Relaxed crystal structures

Cs2SrSnI6 (P63/mmc), relaxed in r2SCAN:
{"group": "P6_3/mmc", "cell": {"a": 8.74, "c": 16.034}, "sites": [["Cs", "4f", "1/3", "2/3", 0.5732], ["Sr", "2a", 0, 0, 0], ["Sn", "2c", "1/3", "2/3", 0.25], ["I", "12k", 0.1738, 0.3476, 0.1182]]}

Cs2SrSnI6 (P21/c), relaxed in r2SCAN:
{"group": "P2_1/n", "cell": {"a": 8.588, "b": 9.064, "c": 12.572, "beta": 89.76}, "sites": [["Cs", "4e", 0.4735, 0.0758, 0.2491], ["Sr", "2a", 0, 0, 0], ["Sn", "2d", 0, 0, 0.5], ["I", "4e", 0.5801, 0.4922, 0.2461], ["I", "4e", 0.1954, 0.3067, 0.0394], ["I", "4e", 0.1885, 0.299, 0.4602]]}

Cs2SrSnI6 (C2/m), relaxed in r2SCAN:
{"group": "C2/m", "cell": {"a": 15.952, "b": 4.787, "c": 12.353, "beta": 90.18}, "sites": [["Cs", "4i", 0.2523, 0, 0.2533], ["Sr", "2a", 0, 0, 0], ["Sn", "2c", 0, 0, 0.5], ["I", "4i", 0.9429, 0, 0.2541], ["I", "4i", 0.1377, 0.5, 0.0457], ["I", "4i", 0.1323, 0.5, 0.4562]]}

Cs2SrSnI6 (P21/m), relaxed in r2SCAN:
{"group": "P2_1/m", "cell": {"a": 10.702, "b": 4.859, "c": 18.04, "beta": 89.05}, "sites": [["Cs", "2e", 0.4162, 0.25, 0.6674], ["Cs", "2e", 0.9234, 0.25, 0.8223], ["Sn", "2e", 0.1618, 0.25, 0.439], ["Sr", "2e", 0.6661, 0.25, 0.0586], ["I", "2e", 0.2969, 0.25, 0.2908], ["I", "2e", 0.0205, 0.25, 0.61], ["I", "2e", 0.6677, 0.25, 0.5006], ["I", "2e", 0.796, 0.25, 0.2166], ["I", "2e", 0.531, 0.25, 0.8923], ["I", "2e", 0.1613, 0.25, 0.0087]]}

Cs2SrSnI6 (Pmn21), relaxed in r2SCAN:
{"group": "Pmn2_1", "cell": {"a": 4.862, "b": 10.702, "c": 18.003}, "sites": [["Cs", "2a", 0, 0.1733, 0.672], ["Cs", "2a", 0, 0.6653, 0.8266], ["Sn", "2a", 0, 0.9226, 0.44], ["Sr", "2a", 0, 0.4042, 0.0598], ["I", "2a", 0, 0.0449, 0.2907], ["I", "2a", 0, 0.7864, 0.613], ["I", "2a", 0, 0.4205, 0.4938], ["I", "2a", 0, 0.5501, 0.2157], ["I", "2a", 0, 0.2666, 0.893], ["I", "2a", 0, 0.9081, -0.0007]]}

Cs2SrSnI6 (P21/c), relaxed in r2SCAN:
{"group": "P2_1/c", "cell": {"a": 9.762, "b": 17.994, "c": 10.659, "beta": 89.95}, "sites": [["Cs", "4e", 0.1264, 0.6724, 0.4172], ["Cs", "4e", 0.6249, 0.6727, 0.4199], ["Sn", "4e", 0.1198, 0.441, 0.1655], ["Sr", "4e", 0.6261, 0.4387, 0.1609], ["I", "4e", 0.1247, 0.2923, 0.2941], ["I", "4e", 0.6235, 0.2818, 0.3022], ["I", "4e", 0.1164, 0.6121, 0.0235], ["I", "4e", 0.6309, 0.6069, 0.0292], ["I", "4e", 0.371, 0.5029, 0.3348], ["I", "4e", 0.8801, 0.5019, 0.3356]]}

Cs2SrSnI6 (P21/c), relaxed in r2SCAN:
{"group": "P2_1/c", "cell": {"a": 8.299, "b": 12.367, "c": 9.598, "beta": 106.82}, "sites": [["Cs", "4e", 0.4959, 0.2499, 0.3739], ["Sr", "2a", 0, 0, 0], ["Sn", "2c", 0, 0, 0.5], ["I", "4e", 0.1136, 0.246, 0.5283], ["I", "4e", 0.269, 0.5447, 0.8226], ["I", "4e", 0.2709, 0.544, 0.3125]]}

Cs2SrSnI6 (Pmn21), relaxed in r2SCAN:
{"group": "Pmn2_1", "cell": {"a": 8.634, "b": 8.056, "c": 14.288}, "sites": [["Cs", "2a", 0, 0.0042, 0], ["Cs", "2a", 0, 0.5065, 0.3206], ["Sr", "2a", 0, 0.6511, 0.6609], ["Sn", "2a", 0, 0.1494, 0.6596], ["I", "2a", 0, 0.3886, 0.8361], ["I", "2a", 0, 0.8998, 0.4827], ["I", "4b", 0.2452, 0.0968, 0.25], ["I", "4b", 0.2482, 0.6092, 0.0704]]}

Cs2SrSnI6 (P21/c), relaxed in r2SCAN+rVV10:
{"group": "P2_1/c", "cell": {"a": 9.668, "b": 17.708, "c": 10.43, "beta": 89.95}, "sites": [["Cs", "4e", 0.1253, 0.6717, 0.4147], ["Cs", "4e", 0.6255, 0.672, 0.4169], ["Sn", "4e", 0.1206, 0.4409, 0.1652], ["Sr", "4e", 0.6264, 0.4376, 0.1598], ["I", "4e", 0.1251, 0.2904, 0.2978], ["I", "4e", 0.6238, 0.28, 0.3061], ["I", "4e", 0.116, 0.6142, 0.0276], ["I", "4e", 0.6316, 0.6093, 0.0321], ["I", "4e", 0.3716, 0.5033, 0.3367], ["I", "4e", 0.8792, 0.5022, 0.3379]]}

Cs2SrSnI6 (P21/c), relaxed in r2SCAN+rVV10:
{"group": "P2_1/c", "cell": {"a": 8.062, "b": 12.336, "c": 9.501, "beta": 107.15}, "sites": [["Cs", "4e", 0.4999, 0.2502, 0.3749], ["Sr", "2a", 0, 0, 0], ["Sn", "2c", 0, 0, 0.5], ["I", "4e", 0.1087, 0.2461, 0.527], ["I", "4e", 0.2762, 0.5433, 0.8242], ["I", "4e", 0.2784, 0.5425, 0.3145]]}

Cs2SrSnI6 (P21/c), relaxed in r2SCAN:
{"group": "P2_1/c", "cell": {"a": 9.764, "b": 10.657, "c": 18.64, "beta": 105.11}, "sites": [["Cs", "4e", 0.2102, 0.0807, 0.1722], ["Cs", "4e", 0.2877, 0.5826, 0.327], ["Sr", "4e", 0.0956, 0.161, 0.4388], ["Sn", "4e", 0.41, 0.6656, 0.059], ["I", "4e", 0.0161, 0.1976, 0.7819], ["I", "4e", 0.1279, 0.6651, 0.4971], ["I", "4e", 0.184, 0.0291, 0.6069], ["I", "4e", 0.3275, 0.5236, 0.8879], ["I", "4e", 0.3814, 0.1643, 0.002], ["I", "4e", 0.48, 0.7057, 0.7078]]}
